Relaxed structures: P21/c Co2Al9(101) on P6/mmm YSi2(10-11)

2 cells of Co2Al9(101) on 6 of YSi2(10-11), with [10-1] along [10-1-2]; the film is strained by −1.9% and −2.3% in the plane and +1.7% along its normal. The learned potential PET-MAD placed the film on the substrate, for up to three pairs of terminations. DFT then relaxed up to 6 Å on each side of the interface, with the rest of the substrate held and the rest of the film rigid, and the same atoms of each slab alone.

The interface (90 Al, 20 Co, 60 Si and 30 Y atoms), relaxed in r2SCAN+rVV10:
200
Lattice="0 10.622 0 -12.2001 0 0 0 0 38.4" pbc="T T F"
Si -10.167 3.542 7.005
Si -6.1 3.542 7.005
Si -2.033 3.542 7.005
Si -8.133 8.853 7.005
Si -4.066 8.853 7.005
Si 0 8.853 7.005
Y -8.14 1.392 7.716
Y -4.073 1.392 7.716
Y -0.006 1.392 7.716
Y -10.173 6.703 7.716
Y -6.106 6.703 7.716
Y -2.04 6.703 7.716
Si -12.198 4.451 7.824
Si -8.132 4.451 7.824
Si -4.065 4.451 7.824
Si -10.165 9.762 7.824
Si -6.098 9.762 7.824
Si -2.032 9.762 7.824
Si -10.166 0.495 9.779
Si -6.099 0.495 9.779
Si -2.033 0.495 9.779
Si -8.133 5.806 9.779
Si -4.066 5.806 9.779
Si 0.001 5.806 9.779
Y -10.164 3.59 10.191
Y -6.097 3.59 10.191
Y -2.031 3.59 10.191
Y -12.197 8.901 10.191
Y -8.131 8.901 10.191
Y -4.064 8.901 10.191
Si -12.197 1.317 10.628
Si -8.13 1.317 10.628
Si -4.064 1.317 10.628
Si -10.164 6.628 10.628
Si -6.097 6.628 10.628
Si -2.03 6.628 10.628
Si -8.133 2.906 12.364
Si -4.067 2.906 12.364
Si 0 2.906 12.364
Si -10.167 8.217 12.364
Si -6.1 8.217 12.364
Si -2.033 8.217 12.364
Y -10.167 0.64 12.804
Y -6.1 0.64 12.804
Y -2.033 0.64 12.804
Y -8.133 5.951 12.804
Y -4.067 5.951 12.804
Y 0 5.951 12.804
Si -10.167 3.685 13.243
Si -6.1 3.685 13.243
Si -2.033 3.685 13.243
Si -8.133 8.996 13.243
Si -4.067 8.996 13.243
Si 0 8.996 13.243
Si -6.162 5.238 14.933
Si -1.818 5.239 15.034
Si -12.125 10.506 15.032
Si -8.303 10.496 15.03
Si -4.045 10.48 15.013
Si -10.435 5.226 15.212
Y -0.028 2.831 15.252
Y -4.049 2.897 15.336
Y -8.143 2.88 15.365
Y -10.169 8.207 15.374
Y -6.131 8.158 15.394
Y -2.059 8.215 15.423
Si -6.142 0.471 15.776
Si -4.033 5.931 15.752
Si -2.024 0.615 15.863
Si -8.225 5.95 15.96
Si -10.213 0.784 16.158
Si -0.004 6.911 17.008
Si -5.986 2.132 17.356
Si -2.278 2.066 17.712
Si -4.103 7.396 17.681
Y -6.013 5.07 17.767
Y -2.228 5.071 17.903
Y -7.972 10.345 17.925
Si -0.098 2.877 18.005
Y -0.189 10.475 18.018
Si -8.32 7.261 18.075
Y -4.146 10.396 18.072
Y -10.052 4.85 18.151
Si -8.048 2.674 18.437
Si -1.78 7.893 18.699
Si -6.184 7.978 18.784
Si -4.09 3.074 18.933
Si -11.623 7.038 19.309
Si -9.862 1.247 19.426
Co -6.012 2.09 19.547
Si -10.539 9.244 19.74
Co -11.771 2.087 19.922
Al -0.372 4.261 20.153
Co -7.331 6.4 20.236
Al -6.86 4.123 20.32
Co -1.242 6.442 20.508
Al -2.273 9.785 20.566
Al -1.833 2.024 20.703
Al -9.452 7.283 20.779
Al -3.442 7.322 20.781
Al -8.376 9.867 20.832
Al -5.781 0.125 20.852
Al -7.845 1.873 21.066
Al -2.856 4.697 21.158
Al -12.029 0.206 21.262
Al -9.017 4.825 21.446
Al -6.3 8.237 21.413
Al -4.893 2.897 21.542
Al -0.265 8.295 21.686
Al -10.909 3.035 21.758
Al -5.426 5.669 21.791
Co -4.225 9.252 21.911
Al -11.542 5.771 21.967
Co -10.327 9.226 22.068
Al -3.54 0.76 22.378
Al -9.693 0.791 22.514
Co -2.858 2.898 22.836
Al -7.718 6.56 22.948
Co -8.897 2.932 22.976
Al -1.736 6.516 22.961
Al -6.788 3.93 23.327
Al -0.791 3.945 23.328
Al -2.27 9.26 23.347
Al -8.342 9.218 23.408
Al -4.254 7.456 23.555
Al -7.254 1.295 23.729
Al -1.191 1.298 23.671
Al -10.288 7.436 23.651
Al -5.247 10.125 23.938
Al -3.759 4.836 23.957
Al -11.393 10.156 24.015
Al -9.836 4.858 24.071
Al -4.702 2.242 24.294
Al -10.818 2.282 24.358
Co -11.982 5.841 24.408
Co -5.866 5.84 24.374
Al -0.514 7.986 24.796
Al -6.569 7.977 24.857
Co -7.282 10.118 25.338
Al -8.435 3.066 25.409
Al -2.37 3.06 25.38
Co -1.2 10.121 25.359
Al -9.409 0.498 25.715
Al -3.309 0.498 25.715
Al -7.874 5.817 25.762
Al -1.774 5.817 25.762
Al -11.997 4.039 26.038
Al -5.897 4.039 26.038
Al -8.946 8.507 26.125
Al -2.846 8.507 26.125
Al -6.357 1.442 26.402
Al -0.257 1.442 26.402
Al -10.937 6.734 26.383
Al -4.836 6.734 26.383
Al -11.521 9.48 26.73
Al -5.421 9.48 26.73
Co -10.338 2.42 26.785
Co -4.238 2.42 26.785
Al -9.623 4.55 27.222
Al -3.523 4.55 27.222
Co -8.935 6.69 27.751
Co -2.834 6.69 27.751
Al -7.75 10.321 27.807
Al -1.65 10.321 27.807
Al -6.836 7.694 28.147
Al -0.736 7.694 28.147
Al -8.281 2.392 28.174
Al -2.181 2.392 28.174
Al -10.342 0.648 28.421
Al -4.242 0.648 28.421
Al -7.295 5.059 28.505
Al -1.195 5.059 28.505
Al -9.916 8.602 28.74
Al -3.817 8.602 28.74
Al -11.379 3.271 28.771
Al -5.279 3.271 28.771
Al -10.826 5.998 29.072
Al -4.726 5.998 29.072
Co -12.004 9.626 29.235
Co -5.904 9.626 29.235
Al -6.529 1.1 29.895
Al -0.429 1.1 29.895
Co -7.239 3.243 30.198
Co -1.139 3.243 30.198
Al -8.588 6.921 30.325
Al -2.489 6.921 30.325
Al -7.994 9.521 30.424
Al -1.894 9.521 30.424
Al -9.285 4.36 30.59
Al -3.185 4.36 30.59
Al -9.006 1.702 30.819
Al -2.906 1.702 30.819
Al -11.875 7.79 30.801
Al -5.775 7.79 30.801
Al -10.542 10.181 31.04
Al -4.442 10.181 31.04
Al -6.485 5.266 31.134
Al -0.385 5.266 31.134
Al -11.35 2.862 31.481
Al -5.25 2.862 31.481

The strained slab of P21/c Co2Al9(101) alone (90 Al and 20 Co atoms), relaxed in r2SCAN+rVV10:
110
Lattice="0 10.622 0 -12.2001 0 0 0 0 25.6" pbc="T T F"
Al -6.527 4.373 6.95
Al -0.429 4.383 6.947
Co -11.952 2.139 6.973
Co -5.855 2.131 6.972
Co -7.431 6.401 7.83
Co -1.34 6.413 7.83
Al -8.317 9.487 7.85
Al -2.215 9.444 7.85
Al -3.545 7.238 8.121
Al -9.619 7.252 8.127
Al -12.058 0.144 8.319
Al -5.95 0.145 8.327
Al -7.602 2.223 8.326
Al -1.492 2.236 8.331
Al -8.891 4.755 8.527
Al -2.791 4.755 8.53
Al -6.202 8.197 8.693
Al -0.086 8.194 8.682
Al -4.918 3.049 8.807
Al -11.018 3.058 8.807
Al -5.543 5.647 9.096
Al -11.642 5.652 9.092
Co -10.304 9.264 9.174
Co -4.205 9.258 9.176
Al -9.668 0.799 9.398
Al -3.555 0.792 9.392
Co -8.979 2.895 10.074
Co -2.879 2.893 10.073
Al -7.798 6.565 10.208
Al -1.699 6.572 10.205
Al -6.877 3.918 10.583
Al -0.778 3.923 10.584
Al -8.376 9.292 10.59
Al -2.28 9.292 10.595
Al -10.355 7.455 10.814
Al -4.256 7.452 10.814
Al -7.322 1.249 10.901
Al -1.222 1.251 10.902
Al -5.274 10.149 11.129
Al -11.377 10.15 11.127
Al -9.883 4.846 11.192
Al -3.782 4.844 11.193
Al -10.833 2.224 11.485
Al -4.732 2.221 11.484
Co -12.002 5.837 11.616
Co -5.902 5.834 11.617
Al -6.602 7.992 12.047
Al -0.501 7.992 12.049
Al -8.491 3.044 12.594
Al -2.391 3.043 12.594
Co -7.31 10.115 12.573
Co -1.21 10.116 12.573
Al -9.429 0.485 12.914
Al -3.329 0.485 12.914
Al -7.895 5.805 12.961
Al -1.795 5.805 12.961
Al -12.018 4.027 13.238
Al -5.918 4.027 13.238
Al -8.967 8.495 13.324
Al -2.867 8.495 13.324
Al -6.378 1.429 13.601
Al -0.278 1.429 13.601
Al -10.957 6.722 13.582
Al -4.857 6.722 13.582
Al -11.542 9.467 13.929
Al -5.442 9.467 13.929
Co -10.359 2.408 13.984
Co -4.259 2.408 13.984
Al -9.643 4.538 14.421
Al -3.543 4.538 14.421
Co -8.955 6.677 14.95
Co -2.855 6.677 14.95
Al -7.771 10.309 15.007
Al -1.671 10.309 15.007
Al -6.857 7.682 15.346
Al -0.756 7.682 15.346
Al -8.302 2.38 15.373
Al -2.202 2.38 15.373
Al -10.363 0.636 15.62
Al -4.263 0.636 15.62
Al -7.316 5.046 15.704
Al -1.215 5.046 15.704
Al -9.937 8.589 15.94
Al -3.837 8.589 15.94
Al -11.4 3.259 15.971
Al -5.3 3.259 15.971
Al -10.847 5.985 16.271
Al -4.747 5.985 16.271
Co -12.025 9.614 16.434
Co -5.925 9.614 16.434
Al -6.55 1.087 17.095
Al -0.45 1.087 17.095
Co -7.26 3.23 17.397
Co -1.159 3.23 17.397
Al -8.609 6.909 17.524
Al -2.509 6.909 17.524
Al -8.015 9.509 17.624
Al -1.915 9.509 17.624
Al -9.306 4.347 17.789
Al -3.206 4.347 17.789
Al -9.027 1.69 18.018
Al -2.927 1.69 18.018
Al -11.896 7.777 18.001
Al -5.796 7.777 18.001
Al -10.563 10.169 18.239
Al -4.463 10.169 18.239
Al -6.506 5.253 18.333
Al -0.406 5.253 18.333
Al -11.371 2.85 18.68
Al -5.271 2.85 18.68

The interface (90 Al, 20 Co, 60 Si and 30 Y atoms), relaxed in r2SCAN+rVV10:
200
Lattice="0 10.622 0 -12.2001 0 0 0 0 38.4" pbc="T T F"
Si -10.167 3.542 6.798
Si -6.1 3.542 6.798
Si -2.033 3.542 6.798
Si -8.133 8.853 6.798
Si -4.066 8.853 6.798
Si 0 8.853 6.798
Y -8.14 1.392 7.509
Y -4.073 1.392 7.509
Y -0.006 1.392 7.509
Y -10.173 6.703 7.509
Y -6.106 6.703 7.509
Y -2.04 6.703 7.509
Si -12.198 4.451 7.617
Si -8.132 4.451 7.617
Si -4.065 4.451 7.617
Si -10.165 9.762 7.617
Si -6.098 9.762 7.617
Si -2.032 9.762 7.617
Si -10.166 0.495 9.573
Si -6.099 0.495 9.573
Si -2.033 0.495 9.573
Si -8.133 5.806 9.573
Si -4.066 5.806 9.573
Si 0.001 5.806 9.573
Y -10.164 3.59 9.985
Y -6.097 3.59 9.985
Y -2.031 3.59 9.985
Y -12.197 8.901 9.985
Y -8.131 8.901 9.985
Y -4.064 8.901 9.985
Si -12.197 1.317 10.421
Si -8.13 1.317 10.421
Si -4.064 1.317 10.421
Si -10.164 6.628 10.421
Si -6.097 6.628 10.421
Si -2.03 6.628 10.421
Si -8.133 2.906 12.158
Si -4.067 2.906 12.158
Si 0 2.906 12.158
Si -10.167 8.217 12.158
Si -6.1 8.217 12.158
Si -2.033 8.217 12.158
Y -10.167 0.64 12.597
Y -6.1 0.64 12.597
Y -2.033 0.64 12.597
Y -8.133 5.951 12.597
Y -4.067 5.951 12.597
Y 0 5.951 12.597
Si -10.167 3.685 13.036
Si -6.1 3.685 13.036
Si -2.033 3.685 13.036
Si -8.133 8.996 13.036
Si -4.067 8.996 13.036
Si 0 8.996 13.036
Si -10.139 5.227 14.738
Si -6.127 5.242 14.767
Si -8.101 10.513 14.832
Si -3.951 10.543 14.812
Si -0.091 10.525 14.804
Si -2.061 5.141 14.894
Y -12.124 2.907 15.154
Y -8.111 2.917 15.198
Y -4.098 2.949 15.168
Y -10.194 8.205 15.162
Y -2.052 8.212 15.174
Y -6.083 8.25 15.21
Si -10.172 0.572 15.638
Si -6.041 0.627 15.634
Si -12.195 5.953 15.605
Si -4.1 6.021 15.668
Si -8.145 6.072 15.654
Si -2.004 0.86 15.843
Si -10.017 2.164 17.336
Si -6.152 2.163 17.406
Si -0.115 7.417 17.409
Si -4.091 7.478 17.496
Si -8.005 7.584 17.523
Y -10.126 5.098 17.615
Y -6.248 5.253 17.687
Y -12.12 10.381 17.724
Y -4.016 10.61 17.767
Y -8.09 10.549 17.865
Si -4.101 3.088 18.043
Y -2.042 5.223 18.004
Si -12.116 2.815 18.168
Si -10.213 8.124 18.281
Si -8.039 3.097 18.473
Si -2.036 8.432 18.558
Si -5.941 8.457 18.741
Si -1.705 1.435 19.142
Co -9.899 2.534 19.616
Co -3.468 2.494 20.03
Al -4.623 6.267 19.987
Al -10.799 6.448 20.142
Al -8.027 7.082 20.108
Al -5.665 3.563 20.161
Al -11.688 3.889 20.362
Al -3.954 9.094 20.479
Al -9.919 9.166 20.539
Al -8.79 4.589 20.618
Al -5.146 0.913 20.669
Al -11.348 0.997 20.698
Al -2.17 7.089 20.658
Al -1.199 9.907 20.849
Al -7.911 1.79 20.886
Al -7.24 9.803 20.902
Al -2.619 4.511 21.048
Co -6.593 5.506 21.214
Co -0.525 5.603 21.424
Al -1.708 1.972 21.503
Al -5.982 7.68 21.767
Al -12.096 7.753 21.924
Al -10.062 2.785 22.265
Co -11.331 9.837 22.321
Al -4.11 2.746 22.39
Co -5.264 9.782 22.362
Al -3.136 0.139 22.711
Al -9.202 0.17 22.736
Al -6.771 3.655 22.738
Al -10.682 5.511 22.708
Al -4.714 5.473 22.74
Al -0.464 3.76 23.07
Al -3.624 8.143 23.108
Al -9.69 8.173 23.144
Al -6.211 1.103 23.314
Al -7.65 6.33 23.292
Al -0.029 1.134 23.406
Al -1.587 6.408 23.414
Co -8.297 2.092 23.747
Al -7.144 9.105 23.707
Al -1.044 9.189 23.733
Co -2.177 2.088 23.833
Al -2.909 4.234 24.221
Al -8.969 4.219 24.273
Co -9.686 6.361 24.718
Co -3.614 6.369 24.748
Al -4.795 9.95 24.783
Al -10.871 9.957 24.794
Al -10.305 2.086 25.12
Al -4.208 2.066 25.129
Al -5.735 7.349 25.078
Al -11.802 7.371 25.095
Al -8.308 0.288 25.428
Al -2.208 0.288 25.428
Al -11.357 4.756 25.514
Al -5.257 4.756 25.514
Al -7.238 2.978 25.79
Al -1.138 2.978 25.79
Al -8.775 8.299 25.834
Al -2.675 8.299 25.834
Al -7.836 5.724 26.125
Al -1.736 5.724 26.125
Co -6.648 9.282 26.155
Co -0.548 9.282 26.155
Al -12.036 0.794 26.657
Al -5.936 0.794 26.657
Co -11.355 2.95 27.145
Co -5.255 2.95 27.145
Al -10.168 6.551 27.23
Al -4.068 6.551 27.23
Al -9.231 3.938 27.534
Al -3.131 3.938 27.534
Al -10.697 9.242 27.561
Al -4.597 9.242 27.561
Al -6.652 7.517 27.809
Al -0.552 7.517 27.809
Al -9.687 1.319 27.874
Al -3.587 1.319 27.874
Al -7.737 10.095 28.086
Al -1.637 10.095 28.086
Al -6.223 4.875 28.153
Al -0.124 4.875 28.153
Al -7.15 2.206 28.531
Al -1.05 2.206 28.531
Co -8.32 5.878 28.664
Co -2.22 5.878 28.664
Al -8.93 7.976 29.351
Al -2.83 7.976 29.351
Co -9.626 10.118 29.544
Co -3.526 10.118 29.544
Al -10.97 3.133 29.639
Al -4.87 3.133 29.639
Al -10.403 5.788 29.938
Al -4.303 5.788 29.938
Al -11.591 0.587 30.003
Al -5.491 0.587 30.003
Al -8.275 4.029 30.2
Al -2.175 4.029 30.2
Al -11.411 8.601 30.193
Al -5.311 8.601 30.193
Al -6.88 6.513 30.456
Al -0.78 6.513 30.456
Al -9.007 1.522 30.601
Al -2.907 1.522 30.601
Al -7.605 9.971 30.831
Al -1.505 9.971 30.831
Co -6.804 2.292 30.897
Co -0.704 2.292 30.897
Al -12.08 4.332 31.691
Al -5.98 4.332 31.691

The strained slab of P21/c Co2Al9(101) alone (90 Al and 20 Co atoms), relaxed in r2SCAN+rVV10:
110
Lattice="0 10.622 0 -12.2001 0 0 0 0 25.6" pbc="T T F"
Co -10.046 2.968 6.975
Co -3.947 2.967 6.974
Al -10.716 5.429 7.015
Al -4.615 5.427 7.014
Al -6.196 3.408 7.264
Al -0.094 3.408 7.264
Al -9.752 9.277 7.444
Al -3.651 9.28 7.444
Al -11.163 0.985 7.535
Al -5.065 0.985 7.536
Al -8.416 7.033 7.667
Al -2.318 7.033 7.667
Al -8.234 1.733 7.893
Al -2.135 1.733 7.891
Al -8.574 4.425 8.019
Al -2.474 4.424 8.017
Al -7.306 9.866 8.061
Al -1.205 9.868 8.061
Co -6.619 5.552 8.323
Co -0.52 5.552 8.323
Al -11.881 7.649 8.339
Al -5.778 7.649 8.335
Co -11.355 9.766 9.144
Co -5.255 9.766 9.144
Al -10.275 2.84 9.316
Al -4.175 2.841 9.316
Al -9.292 0.181 9.767
Al -3.192 0.181 9.768
Al -10.838 5.596 9.789
Al -4.737 5.596 9.788
Al -6.662 3.727 9.979
Al -0.562 3.727 9.979
Al -9.712 8.148 10.033
Al -3.613 8.148 10.033
Al -6.247 1.108 10.147
Al -0.147 1.109 10.146
Al -7.608 6.426 10.321
Al -1.509 6.426 10.321
Al -7.099 9.073 10.63
Al -1 9.073 10.63
Co -8.334 2.117 10.682
Co -2.234 2.117 10.682
Al -9.013 4.267 11.178
Al -2.913 4.266 11.178
Co -9.706 6.399 11.708
Co -3.606 6.399 11.708
Al -10.919 9.966 11.706
Al -4.819 9.966 11.706
Al -10.358 2.082 12.007
Al -4.258 2.082 12.007
Al -11.817 7.368 12.079
Al -5.717 7.368 12.079
Al -8.322 0.309 12.352
Al -2.222 0.309 12.352
Al -11.372 4.777 12.439
Al -5.271 4.777 12.439
Al -7.252 2.998 12.714
Al -1.152 2.998 12.714
Al -8.789 8.319 12.759
Al -2.689 8.319 12.759
Al -7.85 5.745 13.05
Al -1.75 5.745 13.05
Co -6.662 9.303 13.079
Co -0.562 9.303 13.079
Al -12.05 0.814 13.581
Al -5.95 0.814 13.581
Co -11.369 2.971 14.069
Co -5.269 2.971 14.069
Al -10.182 6.572 14.155
Al -4.082 6.572 14.155
Al -9.245 3.959 14.458
Al -3.145 3.959 14.458
Al -10.711 9.263 14.485
Al -4.611 9.263 14.485
Al -6.666 7.538 14.733
Al -0.566 7.538 14.733
Al -9.701 1.34 14.798
Al -3.601 1.34 14.798
Al -7.751 10.116 15.01
Al -1.651 10.116 15.01
Al -6.237 4.895 15.078
Al -0.138 4.895 15.078
Al -7.164 2.227 15.455
Al -1.064 2.227 15.455
Co -8.334 5.899 15.588
Co -2.234 5.899 15.588
Al -8.944 7.997 16.275
Al -2.844 7.997 16.275
Co -9.64 10.138 16.468
Co -3.54 10.138 16.468
Al -10.983 3.154 16.563
Al -4.884 3.154 16.563
Al -11.605 0.608 16.927
Al -5.505 0.608 16.927
Al -10.417 5.809 16.863
Al -4.317 5.809 16.863
Al -8.289 4.049 17.125
Al -2.189 4.049 17.125
Al -11.425 8.622 17.117
Al -5.325 8.622 17.117
Al -6.894 6.534 17.381
Al -0.794 6.534 17.381
Al -9.021 1.543 17.525
Al -2.921 1.543 17.525
Co -6.818 2.313 17.822
Co -0.718 2.313 17.822
Al -7.619 9.992 17.755
Al -1.519 9.992 17.755
Al -12.094 4.352 18.615
Al -5.994 4.352 18.615

The interface (90 Al, 20 Co, 60 Si and 30 Y atoms), relaxed in r2SCAN+rVV10:
200
Lattice="0 10.622 0 -12.2001 0 0 0 0 38.4" pbc="T T F"
Si -10.167 3.542 7.095
Si -6.1 3.542 7.095
Si -2.033 3.542 7.095
Si -8.133 8.853 7.095
Si -4.066 8.853 7.095
Si 0 8.853 7.095
Y -8.14 1.392 7.806
Y -4.073 1.392 7.806
Y -0.006 1.392 7.806
Y -10.173 6.703 7.806
Y -6.106 6.703 7.806
Y -2.04 6.703 7.806
Si -12.198 4.451 7.914
Si -8.132 4.451 7.914
Si -4.065 4.451 7.914
Si -10.165 9.762 7.914
Si -6.098 9.762 7.914
Si -2.032 9.762 7.914
Si -10.166 0.495 9.869
Si -6.099 0.495 9.869
Si -2.033 0.495 9.869
Si -8.133 5.806 9.869
Si -4.066 5.806 9.869
Si 0.001 5.806 9.869
Y -10.164 3.59 10.281
Y -6.097 3.59 10.281
Y -2.031 3.59 10.281
Y -12.197 8.901 10.281
Y -8.131 8.901 10.281
Y -4.064 8.901 10.281
Si -12.197 1.317 10.717
Si -8.13 1.317 10.717
Si -4.064 1.317 10.717
Si -10.164 6.628 10.717
Si -6.097 6.628 10.717
Si -2.03 6.628 10.717
Si -8.133 2.906 12.454
Si -4.067 2.906 12.454
Si 0 2.906 12.454
Si -10.167 8.217 12.454
Si -6.1 8.217 12.454
Si -2.033 8.217 12.454
Y -10.167 0.64 12.894
Y -6.1 0.64 12.894
Y -2.033 0.64 12.894
Y -8.133 5.951 12.894
Y -4.067 5.951 12.894
Y 0 5.951 12.894
Si -10.167 3.685 13.333
Si -6.1 3.685 13.333
Si -2.033 3.685 13.333
Si -8.133 8.996 13.333
Si -4.067 8.996 13.333
Si 0 8.996 13.333
Si -10.238 5.245 15.016
Si -6.056 5.192 15.13
Si -2.119 5.237 15.104
Si -8.185 10.503 15.14
Si -4.09 10.538 15.079
Si -12.199 10.551 15.089
Y -8.166 2.924 15.446
Y -4.086 2.893 15.512
Y -0.051 2.935 15.485
Y -6.075 8.24 15.5
Y -10.206 8.25 15.452
Y -2.081 8.287 15.504
Si -8.14 5.963 15.84
Si -0.084 6.038 15.945
Si -6.139 0.643 15.964
Si -10.165 0.732 16.022
Si -2.058 0.687 15.965
Si -4.095 6.049 16.086
Si -8.153 7.518 17.575
Si -6.219 2.178 17.725
Si -1.989 2.173 17.824
Y -10.221 5.265 17.835
Si -0.274 7.513 17.836
Si -10.374 2.267 17.872
Si -3.723 7.633 17.96
Y -12.169 10.543 18.015
Y -1.973 5.023 18.071
Y -6.17 5.275 18.123
Y -4.066 10.581 18.064
Y -8.187 10.525 18.279
Si -10.302 8.273 18.45
Si -4.155 3.006 18.627
Si -8.229 3.117 18.593
Si -5.834 8.243 18.87
Si -1.824 8.915 19.35
Si -11.888 3.628 19.441
Al -8.719 6.773 19.925
Al -3.076 6.585 20.211
Co -3.749 8.733 20.425
Al -10.822 1.455 20.477
Al -1.883 2.475 20.498
Co -9.805 8.868 20.495
Al -4.805 1.633 20.599
Al -5.851 9.823 20.832
Al -3.934 4.266 20.931
Al -10.029 4.596 20.932
Al -12.014 9.652 20.901
Al -8.252 2.56 21.015
Al -11.229 7.098 21.218
Al -5.472 7.139 21.186
Al -2.723 0.093 21.396
Al -1.151 5.341 21.364
Al -8.754 0.073 21.59
Al -7.39 5.285 21.569
Co -0.583 1.009 21.913
Al -1.771 8.094 21.871
Al -7.921 8.189 21.887
Co -6.675 1.041 21.98
Al -12.093 3.19 22.192
Al -6.004 3.181 22.367
Co -11.392 5.318 22.826
Co -5.278 5.307 22.768
Al -10.254 8.944 22.94
Al -4.126 8.898 22.874
Al -3.151 6.283 23.215
Al -4.659 1.021 23.268
Al -10.826 1.06 23.285
Al -9.292 6.326 23.284
Al -9.763 3.688 23.612
Al -6.638 9.877 23.615
Al -0.591 9.865 23.565
Al -3.652 3.707 23.693
Al -7.713 1.929 23.941
Al -1.59 1.913 23.88
Al -0.108 7.247 23.945
Al -6.211 7.255 23.878
Al -1.06 4.638 24.191
Al -7.156 4.671 24.24
Co -2.241 8.228 24.326
Co -8.332 8.252 24.341
Al -9.054 10.4 24.755
Al -2.946 10.377 24.757
Co -9.749 1.909 25.269
Co -3.637 1.894 25.259
Al -10.922 5.469 25.322
Al -4.818 5.51 25.313
Al -11.869 2.886 25.636
Al -5.74 2.898 25.652
Al -10.334 8.223 25.685
Al -4.234 8.223 25.685
Al -11.406 0.291 26.048
Al -5.306 0.291 26.048
Al -8.357 6.445 25.961
Al -2.257 6.445 25.961
Al -8.811 3.841 26.299
Al -2.711 3.841 26.299
Al -7.311 9.139 26.333
Al -1.211 9.139 26.333
Al -7.9 1.242 26.664
Al -1.8 1.242 26.664
Co -6.692 4.818 26.677
Co -0.592 4.818 26.677
Al -12.096 6.949 27.203
Al -5.995 6.949 27.203
Co -11.43 9.1 27.699
Co -5.33 9.1 27.699
Al -10.177 2.127 27.755
Al -4.077 2.127 27.755
Al -10.719 4.772 28.072
Al -4.619 4.772 28.072
Al -9.332 10.11 28.195
Al -3.232 10.11 28.195
Al -6.704 3.066 28.324
Al -0.604 3.066 28.324
Al -9.747 7.497 28.375
Al -3.647 7.497 28.375
Al -6.251 0.42 28.615
Al -0.151 0.42 28.615
Al -7.831 5.624 28.572
Al -1.731 5.624 28.572
Al -7.263 8.389 29.058
Al -1.163 8.389 29.058
Co -8.32 1.433 29.218
Co -2.22 1.433 29.218
Al -8.863 3.546 30.024
Al -2.763 3.546 30.024
Co -9.685 5.664 30.047
Co -3.585 5.664 30.047
Al -11.646 6.796 30.315
Al -5.545 6.796 30.315
Al -10.365 1.33 30.362
Al -4.265 1.33 30.362
Al -11.269 9.463 30.461
Al -5.169 9.463 30.461
Al -11.49 4.159 30.692
Al -5.39 4.159 30.692
Al -8.171 10.207 30.818
Al -2.071 10.207 30.818
Al -6.752 1.913 30.925
Al -0.652 1.913 30.925
Al -9.256 7.777 31.114
Al -3.156 7.777 31.114
Al -7.658 5.756 31.331
Al -1.558 5.756 31.331
Co -7.007 8.235 31.402
Co -0.907 8.235 31.402

The strained slab of P21/c Co2Al9(101) alone (90 Al and 20 Co atoms), relaxed in r2SCAN+rVV10:
110
Lattice="0 10.622 0 -12.2001 0 0 0 0 25.6" pbc="T T F"
Al -9.076 7.042 6.946
Al -3.011 6.612 7.08
Al -4.686 1.782 7.786
Co -3.689 8.712 7.763
Co -9.984 9.006 7.798
Al -8.292 10.572 7.869
Al -10.703 0.803 7.954
Al -0.153 9.55 7.997
Al -4.017 4.445 8.141
Al -5.615 9.9 8.112
Al -9.825 4.778 8.228
Al -5.319 7.208 8.406
Al -8.612 2.478 8.54
Al -11.374 7.185 8.496
Al -2.694 0.023 8.618
Al -2.248 2.562 8.576
Al -1.38 5.263 8.799
Al -7.401 5.598 8.763
Co -0.583 1.003 9.147
Co -6.671 1.116 9.056
Al -11.891 3.129 9.101
Al -1.888 7.963 9.063
Al -8.026 8.222 9.053
Al -6.155 3.288 9.392
Co -11.443 5.275 9.94
Co -5.354 5.339 9.987
Al -10.286 9.081 10.128
Al -4.133 8.918 10.162
Al -4.708 1.094 10.46
Al -3.255 6.296 10.528
Al -9.386 6.382 10.518
Al -10.96 1.137 10.674
Al -6.72 9.918 10.719
Al -3.688 3.656 10.82
Al -0.648 9.825 10.751
Al -9.795 3.679 10.86
Al -7.715 1.93 11.123
Al -6.245 7.299 11.12
Al -0.118 7.251 11.134
Al -1.545 1.915 11.161
Al -1.054 4.594 11.414
Al -7.203 4.669 11.439
Co -8.375 8.28 11.548
Co -2.268 8.22 11.574
Al -9.067 10.41 12.03
Al -2.971 10.4 11.976
Co -9.763 1.904 12.543
Co -3.675 1.9 12.499
Al -4.865 5.481 12.534
Al -10.951 5.468 12.551
Al -11.872 2.889 12.894
Al -5.777 2.895 12.866
Al -10.363 8.22 12.91
Al -4.262 8.22 12.91
Al -8.385 6.442 13.186
Al -2.285 6.442 13.186
Al -11.434 0.288 13.273
Al -5.334 0.288 13.273
Al -8.84 3.838 13.524
Al -2.74 3.838 13.524
Al -7.34 9.136 13.557
Al -1.24 9.136 13.557
Al -7.928 1.239 13.889
Al -1.828 1.239 13.889
Co -6.721 4.815 13.901
Co -0.621 4.815 13.901
Al -12.124 6.946 14.428
Al -6.024 6.946 14.428
Co -11.459 9.097 14.924
Co -5.359 9.097 14.924
Al -10.205 2.124 14.979
Al -4.105 2.124 14.979
Al -10.747 4.769 15.297
Al -4.647 4.769 15.297
Al -9.361 10.107 15.42
Al -3.261 10.107 15.42
Al -6.733 3.063 15.549
Al -0.633 3.063 15.549
Al -9.776 7.494 15.6
Al -3.676 7.494 15.6
Al -6.279 0.417 15.84
Al -0.179 0.417 15.84
Al -7.86 5.621 15.797
Al -1.76 5.621 15.797
Al -7.292 8.386 16.283
Al -1.192 8.386 16.283
Co -8.349 1.43 16.443
Co -2.249 1.43 16.443
Al -8.892 3.543 17.249
Al -2.792 3.543 17.249
Co -9.713 5.661 17.272
Co -3.613 5.661 17.272
Al -11.674 6.793 17.54
Al -5.574 6.793 17.54
Al -10.393 1.327 17.587
Al -4.293 1.327 17.587
Al -11.298 9.46 17.686
Al -5.198 9.46 17.686
Al -11.518 4.155 17.917
Al -5.419 4.155 17.917
Al -8.199 10.204 18.043
Al -2.099 10.204 18.043
Al -6.78 1.91 18.15
Al -0.68 1.91 18.15
Al -9.284 7.774 18.338
Al -3.184 7.774 18.338
Al -7.686 5.753 18.555
Al -1.587 5.753 18.555
Co -7.035 8.232 18.627
Co -0.935 8.232 18.627
